Relaxed structures from a DFT study of an adatom of Cr on free-standing monolayer h-BN

They can include metastable forms and reference structures, such as a clean host or a free molecule. Learned potentials proposed many of the starting structures, and made any amorphous part.

A slab (B81CrN81, charge +2, net moment 4 μB), relaxed in r2SCAN+rVV10:
163
Lattice="22.4948 0 0 -11.2474 19.4811 0 0 0 16" pbc="T T F"
B 7.5 0.002 6.922
B 9.998 0 6.911
B 12.493 0 6.922
N 7.499 1.444 6.923
N 9.997 1.443 6.915
N 12.496 1.444 6.932
B 6.254 2.167 6.936
B 8.748 2.165 6.917
B 11.245 2.167 6.923
N 6.25 3.609 6.934
N 8.748 3.608 6.919
N 11.247 3.608 6.928
B 5.005 4.333 6.946
B 7.501 4.332 6.922
B 9.998 4.329 6.922
B 12.493 4.33 6.943
N 5.001 5.773 6.934
N 7.499 5.772 6.92
N 9.997 5.772 6.924
N 12.496 5.772 6.944
B 3.754 6.498 6.938
B 6.252 6.494 6.922
B 8.748 6.493 6.921
B 11.246 6.495 6.933
N 1.25 7.936 6.941
N 3.75 7.937 6.925
N 6.249 7.937 6.919
N 8.748 7.936 6.924
N 11.247 7.936 6.936
B 0.001 8.661 6.939
B 2.502 8.659 6.925
B 5 8.658 6.918
B 7.499 8.658 6.921
B 9.999 8.656 6.932
B 12.495 8.657 6.943
N -5 10.1 6.946
N -2.5 10.1 6.936
N 0 10.1 6.922
N 2.499 10.101 6.914
N 4.999 10.101 6.915
N 7.498 10.1 6.926
N 9.997 10.1 6.941
N 12.496 10.1 6.949
B -3.751 10.824 6.935
B -1.249 10.822 6.922
B 1.249 10.822 6.912
B 3.749 10.823 6.911
B 6.25 10.82 6.922
B 8.747 10.818 6.94
B 16.244 10.821 6.945
N -6.25 12.265 6.944
N -3.75 12.265 6.926
N -1.25 12.265 6.912
N 1.249 12.265 6.905
N 3.749 12.265 6.91
N 6.249 12.264 6.929
B -4.999 12.986 6.933
B -2.501 12.986 6.915
B -0.001 12.988 6.904
B 2.5 12.986 6.904
B 4.997 12.983 6.92
N -5 14.43 6.932
N -2.5 14.43 6.911
N 0 14.43 6.901
N 2.5 14.43 6.904
N 4.999 14.429 6.927
B -6.249 15.15 6.949
B 3.747 15.15 6.915
B -3.75 15.153 6.92
B -1.249 15.151 6.904
B 1.248 15.151 6.901
N -3.751 16.595 6.92
N -1.25 16.595 6.904
N 1.25 16.595 6.904
N 3.75 16.595 6.92
B -4.996 17.316 6.935
B -2.5 17.316 6.911
B -0.001 17.318 6.904
B 2.497 17.316 6.915
B 4.992 17.313 6.944
N -4.999 18.76 6.937
N -2.5 18.76 6.913
N -0.001 18.76 6.91
N 2.498 18.76 6.929
B 2.516 0.002 7.018
B 5.005 0.002 6.959
B 14.988 0.002 6.956
B 17.478 0.001 7.005
N 2.502 1.444 7.033
N 5.001 1.444 6.959
N 14.995 1.444 6.976
B 3.761 2.171 6.986
B 13.741 2.167 6.955
B 16.232 2.17 7.02
N 1.252 3.609 7.035
N 3.751 3.609 6.976
N 13.745 3.608 6.963
N 16.243 3.609 7.026
B 0.01 4.342 7.023
B 2.511 4.337 6.989
B 14.989 4.334 6.988
B 17.484 4.337 7.043
N -2.501 5.771 7.017
N 0.001 5.772 6.99
N 2.501 5.773 6.962
N 14.995 5.772 6.978
N 17.493 5.772 7.012
B -1.249 6.498 6.986
B 1.255 6.499 6.963
B 13.744 6.495 6.956
B 16.24 6.496 6.984
B 18.74 6.499 7.001
N -3.751 7.936 6.972
N -1.25 7.935 6.958
N 13.746 7.936 6.951
N 16.245 7.937 6.966
B -5.001 8.659 6.961
B -2.502 8.659 6.954
B 14.994 8.66 6.955
N 14.995 10.101 6.95
B 11.247 10.82 6.953
B 13.747 10.82 6.952
N 8.748 12.264 6.958
N 11.247 12.264 6.972
N 13.746 12.264 6.962
B -7.499 12.985 6.956
B 7.497 12.981 6.951
B 9.998 12.978 6.982
B 12.496 12.981 6.978
N -7.5 14.43 6.966
N 7.498 14.428 6.972
N 9.997 14.427 7.02
N 12.496 14.428 7.005
B 6.246 15.143 6.953
B 8.745 15.137 7.016
B 11.248 15.138 7.037
B 13.749 15.144 6.994
N -8.75 16.594 7.009
N -6.25 16.595 6.953
N 6.248 16.592 6.964
B -9.991 17.303 7.049
B -7.494 17.315 6.979
B 7.489 17.3 7.004
N -7.498 18.761 6.985
N 4.997 18.76 6.965
N 7.491 18.755 7.003
N 0.001 1.444 7.15
N 17.494 1.443 7.066
B -1.241 2.194 7.094
B 1.274 2.179 7.071
B 18.718 2.18 7.129
N -1.25 3.612 7.056
N 18.743 3.607 7.095
B -2.508 4.342 7.056
N 8.747 16.593 7.063
N 11.246 16.593 7.09
B 9.997 17.285 7.126
N -9.994 18.757 7.051
B -11.218 19.474 7.092
B 8.716 19.462 7.068
N 19.998 1.438 7.213
N 9.995 18.764 7.214
Cr 21.076 0.624 9.099

A slab (B81CrN81, charge +2, net moment 4 μB), relaxed in r2SCAN+rVV10:
163
Lattice="22.4948 0 0 -11.2474 19.4811 0 0 0 16" pbc="T T F"
B 7.501 0.001 6.743
B 9.998 -0.001 6.725
B 12.495 0.001 6.746
N 7.5 1.443 6.737
N 9.998 1.443 6.721
N 12.497 1.443 6.741
B 8.749 2.165 6.721
B 11.248 2.165 6.723
N 6.25 3.608 6.74
N 8.749 3.607 6.713
N 11.248 3.607 6.716
N 13.746 3.608 6.746
B 7.501 4.33 6.719
B 9.998 4.328 6.709
B 12.496 4.33 6.723
N 5 5.772 6.736
N 7.499 5.772 6.712
N 9.998 5.772 6.705
N 12.497 5.772 6.716
N 14.996 5.772 6.742
B 3.752 6.495 6.743
B 6.25 6.493 6.72
B 8.748 6.494 6.707
B 11.248 6.494 6.709
B 13.746 6.493 6.725
B 16.245 6.495 6.748
N -3.749 7.936 6.743
N -1.249 7.935 6.746
N 1.251 7.936 6.74
N 3.75 7.936 6.729
N 6.249 7.936 6.719
N 8.749 7.936 6.713
N 11.248 7.936 6.715
N 13.747 7.936 6.723
N 16.247 7.936 6.734
B -4.999 8.657 6.732
B -2.5 8.658 6.734
B 0.001 8.658 6.733
B 2.501 8.657 6.728
B 4.999 8.658 6.724
B 7.5 8.657 6.721
B 9.998 8.656 6.721
B 12.497 8.657 6.723
B 14.997 8.658 6.728
N -4.998 10.101 6.724
N -2.499 10.1 6.718
N 0.001 10.1 6.717
N 2.5 10.101 6.721
N 5 10.101 6.73
N 7.499 10.1 6.738
N 9.998 10.1 6.743
N 12.498 10.1 6.74
N 14.997 10.101 6.733
B -6.249 10.822 6.731
B -3.748 10.823 6.718
B -1.249 10.821 6.713
B 1.25 10.823 6.717
B 3.751 10.822 6.729
B 6.249 10.82 6.744
B 13.748 10.82 6.746
N -6.249 12.266 6.741
N -3.749 12.266 6.718
N -1.249 12.265 6.708
N 1.251 12.266 6.717
N 3.751 12.266 6.74
B -4.998 12.986 6.733
B -2.5 12.987 6.712
B 0.001 12.987 6.712
B 2.5 12.986 6.732
N -4.999 14.43 6.744
N -2.499 14.43 6.717
N 0.001 14.43 6.717
N 2.501 14.43 6.745
B -3.748 15.152 6.732
B -1.249 15.151 6.717
B 1.25 15.152 6.733
N -3.749 16.595 6.74
N -1.249 16.595 6.722
N 1.251 16.595 6.741
B -2.499 17.317 6.729
B 0.001 17.317 6.73
N -2.499 18.759 6.73
N 0 18.759 6.732
B 5.005 0.002 6.802
B 14.992 0.002 6.807
N 5.001 1.443 6.792
N 14.996 1.444 6.798
B 3.758 2.169 6.82
B 6.253 2.165 6.754
B 13.744 2.165 6.759
B 16.239 2.169 6.825
N 3.751 3.608 6.792
N 16.245 3.608 6.798
B -2.502 4.334 6.845
B 0.004 4.334 6.844
B 2.505 4.332 6.803
B 5.002 4.331 6.754
B 14.994 4.331 6.759
B 17.491 4.332 6.807
N -2.499 5.771 6.797
N 0.001 5.771 6.796
N 2.501 5.772 6.769
N 17.496 5.772 6.773
B -3.75 6.495 6.77
B -1.249 6.494 6.779
B 1.252 6.495 6.767
B 8.748 10.819 6.756
B 11.249 10.819 6.757
N 6.249 12.264 6.771
N 8.749 12.264 6.795
N 11.248 12.264 6.795
N 13.747 12.264 6.771
B -7.497 12.985 6.768
B 4.999 12.985 6.768
B 7.498 12.981 6.805
B 9.998 12.978 6.823
B 12.498 12.981 6.804
N -7.499 14.43 6.795
N 5.001 14.43 6.797
B -8.745 15.146 6.843
B 6.247 15.146 6.846
B -6.248 15.151 6.777
B 3.749 15.151 6.779
N -6.249 16.595 6.794
N 3.751 16.595 6.797
B -7.492 17.316 6.843
B -4.996 17.316 6.766
B 2.498 17.316 6.769
B 4.994 17.316 6.846
N -4.997 18.76 6.769
N 2.499 18.76 6.772
B 2.515 0.005 6.901
B 17.481 0.005 6.905
N 2.503 1.444 6.884
N 17.494 1.444 6.887
B -1.249 2.176 6.947
B 1.263 2.174 6.902
B 18.734 2.175 6.904
N -1.249 3.607 6.885
N 1.252 3.608 6.853
N 18.744 3.608 6.856
N 7.499 14.428 6.856
N 9.998 14.427 6.886
N 12.498 14.428 6.854
B 8.746 15.135 6.905
B 11.251 15.136 6.903
N -8.748 16.595 6.884
N 6.25 16.595 6.888
B -9.987 17.31 6.947
B 7.488 17.31 6.949
N -7.496 18.76 6.852
N 4.998 18.76 6.857
B 0.032 0.017 7.027
B 19.965 0.017 7.025
N 0.003 1.446 6.98
N 19.993 1.446 6.979
N 8.747 16.591 6.982
N 11.25 16.591 6.979
B 9.999 17.28 7.027
N -9.993 18.76 6.979
N 7.495 18.76 6.981
N 9.998 18.759 7.19
Cr 9.966 18.767 9.295

A slab (B81CrN81, charge +1, net moment 5 μB), relaxed in r2SCAN+rVV10:
163
Lattice="22.4948 0 0 -11.2474 19.4811 0 0 0 16" pbc="T T F"
B 5.007 0.003 6.832
B 7.502 0.002 6.788
B 9.998 0.001 6.773
B 12.494 0.002 6.789
B 14.989 0.003 6.834
N 5.001 1.444 6.825
N 7.499 1.444 6.783
N 9.998 1.444 6.769
N 12.497 1.444 6.785
N 14.995 1.444 6.829
B 3.759 2.17 6.845
B 6.254 2.167 6.796
B 8.75 2.166 6.77
B 11.246 2.166 6.771
B 13.742 2.167 6.799
B 16.237 2.17 6.849
N 3.751 3.608 6.824
N 6.25 3.608 6.786
N 8.749 3.608 6.764
N 11.247 3.608 6.766
N 13.746 3.608 6.789
N 16.245 3.608 6.829
B 2.506 4.334 6.83
B 5.004 4.332 6.795
B 7.501 4.33 6.769
B 9.998 4.33 6.76
B 12.495 4.33 6.771
B 14.992 4.332 6.799
B 17.49 4.334 6.835
N -2.5 5.771 6.828
N 0.001 5.771 6.826
N 2.501 5.772 6.805
N 5 5.772 6.781
N 7.499 5.772 6.763
N 9.998 5.772 6.757
N 12.497 5.772 6.766
N 14.996 5.772 6.785
N 17.495 5.772 6.809
B -3.751 6.496 6.806
B -1.249 6.496 6.813
B 1.253 6.496 6.803
B 3.753 6.496 6.785
B 6.251 6.494 6.768
B 8.749 6.493 6.759
B 11.247 6.493 6.76
B 13.745 6.494 6.771
B 16.243 6.496 6.789
N -3.749 7.936 6.785
N -1.249 7.935 6.788
N 1.251 7.936 6.782
N 3.75 7.936 6.773
N 6.25 7.936 6.765
N 8.749 7.936 6.763
N 11.248 7.936 6.764
N 13.747 7.936 6.769
N 16.246 7.936 6.777
B -5 8.659 6.776
B -2.5 8.659 6.779
B 0.001 8.659 6.777
B 2.501 8.659 6.772
B 5 8.657 6.768
B 7.499 8.656 6.767
B 9.998 8.655 6.768
B 12.497 8.656 6.77
B 14.996 8.657 6.773
N -4.999 10.101 6.771
N -2.499 10.101 6.767
N 0.001 10.101 6.765
N 2.5 10.101 6.767
N 5 10.101 6.773
N 7.499 10.1 6.78
N 9.998 10.1 6.785
N 12.497 10.1 6.783
N 14.996 10.101 6.777
B -6.248 10.821 6.776
B -3.749 10.823 6.767
B -1.249 10.823 6.763
B 1.25 10.823 6.764
B 3.75 10.821 6.772
B 6.249 10.819 6.784
B 8.748 10.817 6.794
B 11.248 10.817 6.796
B 13.747 10.819 6.787
N -6.249 12.266 6.785
N -3.749 12.266 6.767
N -1.249 12.266 6.76
N 1.251 12.266 6.765
N 3.751 12.266 6.782
N 6.25 12.265 6.805
N 8.749 12.264 6.824
N 11.248 12.264 6.825
N 13.747 12.265 6.807
B -7.497 12.984 6.805
B -4.998 12.986 6.779
B -2.499 12.987 6.763
B 0 12.987 6.762
B 2.499 12.986 6.777
B 4.998 12.984 6.803
B 7.497 12.979 6.83
B 9.998 12.976 6.844
B 12.499 12.979 6.832
N -7.499 14.431 6.827
N -5 14.431 6.789
N -2.499 14.431 6.767
N 0.001 14.431 6.767
N 2.501 14.431 6.788
N 5.001 14.431 6.825
B -6.246 15.151 6.814
B -3.748 15.152 6.779
B -1.249 15.152 6.767
B 1.249 15.152 6.778
B 3.747 15.151 6.812
N -6.249 16.596 6.827
N -3.749 16.596 6.785
N -1.249 16.596 6.77
N 1.251 16.596 6.785
N 3.751 16.596 6.827
B -4.995 17.317 6.805
B -2.498 17.317 6.776
B -0.001 17.317 6.776
B 2.496 17.317 6.806
N -4.998 18.761 6.808
N -2.499 18.76 6.777
N 0 18.76 6.777
N 2.499 18.761 6.809
B 2.516 0.006 6.902
B 17.48 0.006 6.905
N 2.502 1.444 6.89
N 17.494 1.444 6.894
B -1.249 2.178 6.937
B 1.264 2.176 6.902
B 18.732 2.176 6.905
N -1.249 3.607 6.892
N 1.252 3.609 6.867
N 18.744 3.608 6.87
B -2.503 4.335 6.863
B 0.004 4.335 6.861
N 7.499 14.428 6.866
N 9.998 14.427 6.89
N 12.497 14.428 6.868
B -8.744 15.146 6.861
B 6.245 15.146 6.86
B 8.745 15.134 6.902
B 11.251 15.134 6.902
N -8.748 16.595 6.891
N 6.25 16.595 6.891
B -9.986 17.31 6.935
B -7.491 17.316 6.861
B 4.992 17.316 6.862
B 7.487 17.31 6.936
N -7.496 18.761 6.868
N 4.997 18.761 6.87
B 0.032 0.018 6.997
B 19.964 0.018 6.999
N 0.003 1.446 6.96
N 19.993 1.446 6.963
N 8.747 16.591 6.96
N 11.249 16.591 6.961
B 9.998 17.279 6.997
N -9.994 18.76 6.96
N 7.495 18.76 6.962
N 9.998 18.759 7.152
Cr 10.008 18.758 9.243

A slab (B81CrN81, net moment 6 μB), relaxed in r2SCAN+rVV10:
163
Lattice="22.4948 0 0 -11.2474 19.4811 0 0 0 16" pbc="T T F"
B 2.507 0.004 6.691
B 5.002 0.001 6.683
B 7.5 0 6.694
B 9.998 0 6.705
B 12.497 0 6.712
B 14.996 0 6.71
B 17.495 0 6.7
B 19.992 0.001 6.688
B 22.488 0.004 6.693
N -0.001 1.445 6.681
N 2.5 1.445 6.679
N 5 1.443 6.685
N 7.499 1.443 6.696
N 9.998 1.443 6.707
N 12.497 1.443 6.714
N 14.996 1.443 6.712
N 17.496 1.443 6.702
N 19.995 1.443 6.691
B -1.252 2.167 6.687
B 1.25 2.167 6.682
B 3.752 2.167 6.684
B 6.25 2.165 6.692
B 8.749 2.165 6.704
B 11.248 2.165 6.713
B 13.747 2.165 6.715
B 16.246 2.165 6.709
B 18.745 2.165 6.699
N -1.25 3.608 6.69
N 1.25 3.608 6.684
N 3.75 3.608 6.686
N 6.249 3.608 6.696
N 8.748 3.608 6.706
N 11.248 3.608 6.715
N 13.747 3.608 6.718
N 16.246 3.608 6.712
N 18.745 3.608 6.702
B -2.5 4.33 6.698
B 0 4.33 6.69
B 2.5 4.33 6.688
B 5 4.33 6.693
B 7.499 4.329 6.703
B 9.998 4.329 6.712
B 12.497 4.329 6.718
B 14.996 4.329 6.717
B 17.495 4.329 6.709
N -2.5 5.772 6.703
N 0 5.772 6.695
N 2.5 5.772 6.694
N 4.999 5.772 6.698
N 7.499 5.772 6.706
N 9.998 5.772 6.714
N 12.497 5.772 6.719
N 14.997 5.772 6.718
N 17.496 5.772 6.712
B -3.749 6.494 6.709
B -1.25 6.494 6.701
B 1.25 6.494 6.697
B 3.749 6.494 6.698
B 6.249 6.494 6.704
B 8.748 6.494 6.711
B 11.248 6.493 6.717
B 13.747 6.493 6.719
B 16.246 6.494 6.716
N -3.749 7.937 6.711
N -1.25 7.937 6.706
N 1.25 7.937 6.702
N 3.749 7.937 6.703
N 6.249 7.937 6.706
N 8.748 7.937 6.711
N 11.247 7.936 6.716
N 13.747 7.936 6.717
N 16.246 7.937 6.715
B -4.999 8.658 6.713
B -2.499 8.658 6.709
B 0 8.658 6.706
B 2.5 8.658 6.704
B 4.999 8.658 6.706
B 7.498 8.658 6.709
B 9.998 8.658 6.713
B 12.497 8.658 6.715
B 14.997 8.658 6.715
N -4.999 10.101 6.71
N -2.499 10.101 6.709
N 0 10.101 6.708
N 2.499 10.101 6.708
N 4.999 10.101 6.707
N 7.498 10.101 6.708
N 9.998 10.101 6.709
N 12.497 10.101 6.71
N 14.997 10.101 6.711
B -6.248 10.822 6.708
B -3.749 10.823 6.709
B -1.25 10.823 6.709
B 1.25 10.823 6.709
B 3.749 10.823 6.708
B 6.249 10.823 6.707
B 8.748 10.822 6.707
B 11.247 10.822 6.707
B 13.747 10.822 6.708
N -6.248 12.265 6.702
N -3.749 12.266 6.706
N -1.25 12.266 6.709
N 1.25 12.266 6.71
N 3.749 12.266 6.709
N 6.249 12.266 6.705
N 8.748 12.265 6.702
N 11.247 12.265 6.7
N 13.747 12.265 6.7
B -7.498 12.986 6.697
B -4.999 12.987 6.701
B -2.499 12.987 6.706
B 0 12.987 6.709
B 2.499 12.987 6.71
B 4.999 12.987 6.707
B 7.498 12.987 6.702
B 9.997 12.986 6.698
B 12.497 12.986 6.697
N -7.498 14.429 6.689
N -4.999 14.43 6.695
N -2.499 14.43 6.703
N 0 14.43 6.709
N 2.499 14.43 6.71
N 4.999 14.43 6.705
N 7.498 14.43 6.698
N 9.997 14.429 6.691
N 12.497 14.429 6.689
B -8.747 15.149 6.686
B 11.247 15.149 6.687
B -6.248 15.151 6.69
B -3.749 15.152 6.698
B -1.25 15.152 6.706
B 1.25 15.152 6.71
B 3.749 15.152 6.708
B 6.248 15.152 6.701
B 8.747 15.151 6.692
N -8.747 16.593 6.68
N -6.248 16.595 6.684
N -3.749 16.595 6.694
N -1.25 16.595 6.704
N 1.25 16.595 6.71
N 3.749 16.595 6.707
N 6.248 16.595 6.698
N 8.747 16.595 6.687
N 11.246 16.593 6.682
B -7.496 17.315 6.682
B -4.998 17.316 6.688
B -2.499 17.316 6.699
B 0 17.316 6.708
B 2.499 17.316 6.71
B 4.998 17.316 6.704
B 7.497 17.316 6.693
B 9.995 17.315 6.685
B 12.497 17.308 6.693
N -9.998 18.759 6.709
N -7.496 18.759 6.679
N -4.998 18.759 6.686
N -2.499 18.759 6.699
N 0 18.759 6.709
N 2.499 18.759 6.711
N 4.998 18.76 6.704
N 7.497 18.76 6.692
N 9.996 18.759 6.682
Cr -9.994 18.753 9.321

A slab (B81CrN81, charge +1, net moment 5 μB), relaxed in HSE06:
163
Lattice="22.4557 0 0 -11.2278 19.4472 0 0 0 16" pbc="T T F"
N 8.733 3.602 6.748
N 11.228 3.602 6.749
B 9.98 4.322 6.745
N 7.486 5.762 6.747
N 9.98 5.762 6.743
N 12.475 5.762 6.749
B 8.734 6.482 6.744
B 11.227 6.482 6.744
N 8.733 7.922 6.747
N 11.228 7.922 6.748
B -1.247 10.804 6.75
N -1.247 12.244 6.748
B 0 12.965 6.75
B 4.998 0.003 6.803
B 7.489 0.002 6.766
B 9.98 0.001 6.755
B 12.472 0.002 6.768
B 14.963 0.003 6.805
N 4.992 1.442 6.798
N 7.486 1.441 6.763
N 9.98 1.441 6.752
N 12.475 1.441 6.764
N 14.969 1.442 6.8
B 3.752 2.166 6.815
B 6.243 2.164 6.773
B 8.734 2.162 6.752
B 11.226 2.162 6.753
B 13.718 2.164 6.775
B 16.209 2.166 6.817
N 1.249 3.602 6.835
N 3.744 3.602 6.797
N 6.239 3.602 6.765
N 13.722 3.602 6.767
N 16.216 3.602 6.8
N 18.711 3.602 6.836
B -2.498 4.327 6.83
B 0.004 4.327 6.829
B 2.502 4.327 6.802
B 4.995 4.324 6.773
B 7.488 4.323 6.751
B 12.473 4.323 6.753
B 14.966 4.324 6.775
B 17.459 4.327 6.805
N -2.495 5.761 6.8
N 0.001 5.761 6.799
N 2.496 5.762 6.782
N 4.991 5.762 6.762
N 14.97 5.762 6.764
N 17.464 5.762 6.784
B -3.745 6.485 6.782
B -1.247 6.485 6.788
B 1.25 6.485 6.781
B 3.746 6.484 6.765
B 6.24 6.483 6.751
B 13.721 6.483 6.753
B 16.215 6.484 6.767
N -3.743 7.922 6.766
N -1.247 7.921 6.769
N 1.248 7.922 6.765
N 3.743 7.923 6.757
N 6.238 7.923 6.75
N 13.722 7.923 6.752
N 16.217 7.923 6.759
B -4.991 8.644 6.758
B -2.495 8.644 6.762
B 0.001 8.644 6.761
B 2.496 8.644 6.757
B 4.992 8.642 6.753
B 7.486 8.641 6.751
B 9.98 8.64 6.751
B 12.475 8.641 6.752
B 14.969 8.642 6.755
N -4.991 10.083 6.755
N -2.495 10.083 6.753
N 0 10.083 6.752
N 2.496 10.083 6.753
N 4.991 10.083 6.757
N 7.486 10.083 6.762
N 9.98 10.082 6.765
N 12.475 10.083 6.763
N 14.97 10.083 6.758
B -6.238 10.803 6.758
B -3.743 10.804 6.752
B 1.248 10.804 6.751
B 3.743 10.803 6.757
B 6.238 10.8 6.765
B 8.733 10.798 6.773
B 11.228 10.798 6.773
B 13.723 10.8 6.766
N -6.239 12.245 6.765
N -3.743 12.245 6.753
N 1.248 12.245 6.752
N 3.744 12.245 6.765
N 6.238 12.244 6.782
N 8.733 12.243 6.797
N 11.228 12.243 6.798
N 13.722 12.244 6.783
B -7.484 12.962 6.781
B -4.99 12.964 6.761
B -2.495 12.965 6.75
B 2.495 12.964 6.761
B 4.989 12.962 6.781
B 7.484 12.957 6.803
B 9.98 12.954 6.815
B 12.477 12.957 6.803
N -7.487 14.406 6.799
N -4.991 14.406 6.769
N -2.495 14.406 6.753
N 0.001 14.406 6.753
N 2.496 14.406 6.769
N 4.992 14.406 6.799
N 7.486 14.404 6.835
N 12.475 14.403 6.835
B -8.729 15.12 6.828
B -6.235 15.124 6.788
B -3.742 15.126 6.761
B -1.247 15.126 6.752
B 1.247 15.126 6.762
B 3.741 15.124 6.789
B 6.235 15.12 6.829
N -6.239 16.567 6.799
N -3.743 16.567 6.765
N -1.247 16.567 6.755
N 1.248 16.567 6.766
N 3.744 16.567 6.8
B -7.479 17.286 6.828
B -4.987 17.287 6.781
B -2.494 17.287 6.758
B -0.001 17.287 6.759
B 2.492 17.287 6.782
B 4.984 17.286 6.83
N -7.484 18.728 6.835
N -4.989 18.728 6.783
N -2.495 18.728 6.758
N 0 18.728 6.759
N 2.495 18.728 6.785
N 4.989 18.728 6.837
B 2.511 0.006 6.867
B 17.45 0.006 6.87
N 0.002 1.442 6.927
N 2.498 1.442 6.857
N 17.463 1.442 6.858
N 19.959 1.443 6.93
B -1.247 2.173 6.901
B 1.26 2.171 6.868
B 18.7 2.171 6.87
N -1.247 3.6 6.857
N 9.98 14.403 6.857
B 8.73 15.109 6.868
B 11.231 15.109 6.867
N -8.734 16.567 6.855
N 6.239 16.567 6.857
N 8.732 16.564 6.928
N 11.229 16.563 6.927
B -9.97 17.28 6.899
B 7.475 17.28 6.902
N -9.977 18.728 6.926
N 7.483 18.728 6.93
B 0.029 0.016 6.967
B 19.932 0.017 6.969
B 9.981 17.253 6.967
N 9.981 18.727 7.132
Cr 9.98 18.725 9.257

A slab (B81CrN81, net moment 6 μB), relaxed in HSE06:
163
Lattice="22.4557 0 0 -11.2278 19.4472 0 0 0 16" pbc="T T F"
N -1.246 12.243 6.046
B 0.002 12.963 6.046
N -2.494 14.403 6.049
N 0.002 14.403 6.041
B -1.246 15.124 6.044
B 1.249 15.124 6.049
N -1.246 16.564 6.047
B 0.001 -0.002 6.122
B 2.497 -0.002 6.11
B 4.992 -0.002 6.091
B 7.487 -0.002 6.073
B 9.982 -0.002 6.065
B 12.477 -0.002 6.071
B 14.972 -0.002 6.086
B 17.467 -0.002 6.104
B 19.962 -0.002 6.119
N 0.001 1.439 6.116
N 2.497 1.439 6.107
N 4.992 1.439 6.093
N 7.487 1.439 6.082
N 9.982 1.439 6.077
N 12.477 1.439 6.083
N 14.972 1.439 6.093
N 17.467 1.439 6.103
N 19.962 1.439 6.113
B -1.246 2.159 6.111
B 1.249 2.159 6.109
B 3.744 2.159 6.101
B 6.239 2.159 6.093
B 8.734 2.159 6.086
B 11.229 2.159 6.086
B 13.724 2.159 6.092
B 16.219 2.159 6.098
B 18.714 2.159 6.105
N -1.246 3.599 6.102
N 1.249 3.599 6.102
N 3.744 3.599 6.104
N 6.239 3.599 6.106
N 8.734 3.599 6.103
N 11.229 3.599 6.101
N 13.724 3.599 6.101
N 16.219 3.599 6.098
N 18.715 3.599 6.099
B -2.494 4.32 6.097
B 0.002 4.32 6.098
B 2.497 4.32 6.103
B 4.992 4.32 6.112
B 7.487 4.32 6.116
B 9.982 4.32 6.111
B 12.477 4.32 6.107
B 14.972 4.32 6.103
B 17.467 4.32 6.097
N -2.494 5.76 6.089
N 0.002 5.76 6.088
N 2.497 5.76 6.102
N 4.992 5.76 6.127
N 7.487 5.76 6.138
N 9.982 5.76 6.129
N 12.477 5.76 6.118
N 14.972 5.76 6.108
N 17.467 5.76 6.094
B -3.741 6.48 6.089
B -1.246 6.48 6.083
B 1.249 6.48 6.091
B 3.744 6.481 6.118
B 6.239 6.48 6.142
B 8.734 6.48 6.143
B 11.229 6.48 6.129
B 13.724 6.48 6.116
B 16.219 6.48 6.101
N -3.741 7.921 6.083
N -1.246 7.921 6.072
N 1.249 7.921 6.084
N 3.744 7.921 6.123
N 11.229 7.921 6.139
N 13.724 7.921 6.121
N 16.22 7.921 6.102
B -4.989 8.641 6.09
B -2.494 8.641 6.072
B 0.002 8.641 6.071
B 2.497 8.641 6.1
B 4.991 8.641 6.141
B 12.477 8.641 6.132
B 14.972 8.641 6.112
N -4.989 10.082 6.085
N -2.494 10.082 6.063
N 0.002 10.082 6.06
N 2.497 10.082 6.092
N 4.991 10.082 6.139
N 12.477 10.082 6.133
N 14.972 10.082 6.111
B -6.236 10.802 6.097
B -3.741 10.802 6.07
B -1.246 10.802 6.055
B 1.249 10.802 6.068
B 3.744 10.802 6.11
B 6.239 10.802 6.148
B 11.229 10.802 6.143
B 13.724 10.802 6.122
N -6.236 12.243 6.093
N -3.741 12.243 6.064
N 1.249 12.243 6.057
N 3.744 12.243 6.097
N 6.239 12.243 6.136
N 8.734 12.243 6.148
N 11.229 12.243 6.139
N 13.725 12.243 6.12
B -7.484 12.963 6.106
B -4.989 12.963 6.077
B -2.494 12.963 6.052
B 2.497 12.963 6.07
B 4.992 12.963 6.11
B 7.487 12.963 6.137
B 9.982 12.963 6.141
B 12.477 12.963 6.129
N -7.484 14.403 6.105
N -4.989 14.403 6.074
N 2.497 14.403 6.061
N 4.992 14.403 6.096
N 7.487 14.403 6.124
N 9.982 14.403 6.134
N 12.477 14.403 6.127
B -8.731 15.123 6.116
B -6.236 15.124 6.089
B -3.741 15.124 6.061
B 3.744 15.124 6.076
B 6.239 15.124 6.108
B 8.734 15.124 6.128
B 11.229 15.123 6.13
N -8.731 16.564 6.116
N -6.236 16.564 6.089
N -3.741 16.564 6.062
N 1.249 16.564 6.051
N 3.744 16.564 6.074
N 6.239 16.564 6.103
N 8.734 16.564 6.124
N 11.229 16.564 6.129
B -9.979 17.284 6.122
B -7.484 17.284 6.103
B -4.989 17.284 6.076
B -2.494 17.285 6.056
B 0.002 17.285 6.051
B 2.497 17.284 6.065
B 4.992 17.284 6.09
B 7.487 17.284 6.114
B 9.982 17.284 6.127
N -9.979 18.725 6.12
N -7.484 18.725 6.102
N -4.989 18.725 6.079
N -2.494 18.725 6.062
N 0.002 18.725 6.06
N 2.497 18.725 6.073
N 4.992 18.725 6.094
N 7.487 18.725 6.114
N 9.982 18.725 6.125
N 6.239 7.921 6.156
N 8.734 7.921 6.159
B 7.487 8.641 6.162
B 9.982 8.641 6.152
N 7.487 10.082 6.163
N 9.982 10.082 6.154
B 8.734 10.802 6.157
Cr -10.214 19.022 9.959
